Relaxed surfaces of HgAg2SiO4 (I-4)

Miller indices refer to the conventional cell with roughly a = 5.1 Å, c = 9.0 Å. A slab's termination, or an adsorbate's site, needn't be the most stable one. Unless it was free, the lattice is the bulk crystal's, which may come from another functional.

A (213) slab (12 Ag, 6 Hg, 24 O and 6 Si atoms), relaxed in r2SCAN with the first 21 atoms held:
48
Lattice="5.8255 0 0 2.1586 11.0041 0 0 0 25.905" pbc="T T F"
O 5.811 3.247 10.827
Hg 3.667 2.709 11.216
O 2.31 4.496 11.16
O 5.884 5.886 11.426
O 2.822 8.211 11.452
Si 6.58 4.423 11.669
Ag 3.667 6.137 12.123
Ag 6.58 7.851 12.576
O 5.811 10.104 12.64
O 0.151 0.348 12.973
Hg 3.667 9.565 13.029
O 3.725 1.739 13.239
O 6.489 4.063 13.265
Si 4.421 0.276 13.483
Ag 1.508 1.99 13.936
Ag 4.421 3.704 14.389
O 3.652 5.956 14.453
Hg 1.508 5.418 14.843
O 5.976 7.205 14.787
O 3.725 8.595 15.052
O 6.489 10.92 15.078
O 2.589 0.382 7.228
Hg 0.606 0.509 7.55
O 2.595 3.067 7.811
O 4.798 1.641 7.955
Si 3.189 1.592 8.16
Ag 6.333 3.315 8.639
Ag 2.789 4.983 8.677
O 2.488 7.078 9.096
O 2.354 9.783 9.358
Hg 6.279 7.308 9.476
O 4.681 8.546 9.503
O 2.826 1.23 9.744
Si 3.105 8.435 9.847
Ag 6.224 10.376 10.278
Ag 0.704 0.844 10.682
Si 4.412 7.129 15.291
Ag 7.354 8.936 15.335
O 2.558 3.448 15.67
Ag 4.304 10.807 15.707
O 0.914 1.562 16.514
O 4.338 6.77 16.904
Hg 4.832 1.698 17.041
Si 1.967 2.744 17.01
Ag 5.686 5.244 17.339
Ag 2.75 5.498 17.533
O 3.073 1.937 17.888
O 1.29 3.893 17.965

A (101) slab (6 Ag, 3 Hg, 12 O and 3 Si atoms), relaxed in r2SCAN with the first 8 atoms held:
24
Lattice="5.015 0 0 -2.5075 5.2582 0 0 0 26.6633" pbc="T T F"
O 0.999 4.522 11.608
Hg 2.507 2.867 11.749
O 1.594 0.927 12.414
Si 0 4.898 12.851
O -0.999 3.651 13.214
Ag 0 1.671 13.953
O 0.914 5.233 14.169
Ag 2.507 3.702 15.055
O 3.583 1.773 7.252
Hg 1.762 5.178 7.573
O 1.668 3.309 8.275
Si 2.553 1.975 8.515
O 1.539 0.719 8.725
Ag -0.279 3.995 9.591
O 3.474 2.136 9.889
Ag 0.122 0.53 10.48
Hg 2.137 0.372 15.916
O 0.99 2.277 16.103
O -1.037 3.758 17.014
Si -0.09 2.456 17.339
O 4.041 1.067 17.391
Ag 2.06 4.34 18.264
Ag 2.379 1.471 18.691
O 0.63 2.661 18.792

A (123) slab (24 Ag, 12 Hg, 48 O and 12 Si atoms), relaxed in r2SCAN with the first 42 atoms held:
96
Lattice="11.2138 0 0 2.2428 11.4331 0 0 0 25.9664" pbc="T T F"
O 10.729 1.434 10.827
O 11.851 7.15 10.827
Ag 5.607 3.3 11.032
Ag 6.728 9.016 11.032
O 7.213 1.601 11.057
O 8.334 7.318 11.057
Ag 3.364 0.771 11.485
O 6.586 5.367 11.513
Ag 4.486 6.488 11.485
O 7.707 11.083 11.513
Hg 2.243 3.96 11.938
Hg 3.364 9.676 11.938
Si 11.214 1.431 12.392
Si 12.335 7.148 12.392
O 1.264 0.4 12.543
O 2.385 6.116 12.543
O 4.001 2.754 12.64
O 5.122 8.47 12.64
Ag 10.092 4.619 12.845
Ag 11.214 10.336 12.845
O 11.698 2.921 12.87
O 12.82 8.638 12.87
O 9.95 0.97 13.327
Ag 7.85 2.091 13.298
O 11.071 6.687 13.327
Ag 8.971 7.808 13.298
Hg 6.728 5.279 13.752
Hg 7.85 10.996 13.752
Si 4.486 2.751 14.205
Si 5.607 8.468 14.205
O 5.749 1.72 14.356
O 6.871 7.436 14.356
O 8.486 4.073 14.453
O 9.608 9.79 14.453
Ag 2.243 0.223 14.658
O 4.97 4.241 14.684
Ag 3.364 5.939 14.658
O 6.092 9.958 14.684
O 3.222 2.29 15.14
Ag 1.121 3.411 15.112
O 4.343 8.007 15.14
Ag 2.243 9.128 15.112
O 3.764 8.919 7.46
O 3.517 3.101 7.819
Ag 2.926 7.133 7.774
O 2.078 5.351 8.169
Hg 4.716 1.656 8.474
Hg 5.318 6.473 8.605
O 5.002 10.994 8.773
Si 2.881 4.149 8.909
Si 4.198 9.592 8.877
O 6.076 0.29 8.97
O 7.281 5.872 8.975
Ag 1.717 1.26 9.359
Ag 11.378 5.167 9.707
O 5.056 8.467 9.735
O 1.693 3.37 9.788
O 2.851 9.863 9.808
O 4.024 4.66 9.977
Ag 12.137 10.519 9.964
Si 6.618 0.196 10.49
Si 7.783 5.865 10.504
Hg 10.149 8.394 10.479
O 10.104 10.561 10.531
Hg 9.153 2.805 10.57
O 9.131 4.901 10.586
Hg 10.39 0.946 15.489
Hg 11.514 6.664 15.483
Si 8.936 4.138 16.029
Si 10.051 9.854 16.033
O 10.214 3.108 16.241
O 11.328 8.824 16.248
Ag 6.963 1.771 16.279
Ag 8.082 7.477 16.279
O 1.867 5.355 16.371
O 9.44 5.675 16.384
O 2.986 11.054 16.359
O 10.551 11.392 16.385
O 7.749 3.742 17.049
O 8.858 9.457 17.045
Ag 5.73 4.232 17.214
Ag 6.837 9.926 17.226
Hg 4.221 7.923 17.339
Hg 3.108 2.249 17.365
O 3.741 4.284 17.905
Si 2.436 5.272 17.933
O 4.849 9.974 17.907
Si 3.561 10.978 17.921
Ag 11.448 2.707 18.138
Ag 10.725 5.487 18.084
Ag 12.576 8.439 18.138
Ag 11.845 11.22 18.079
O 1.778 1.034 18.444
O 2.888 6.758 18.475
O 1.277 4.692 18.91
O 2.393 10.427 18.907
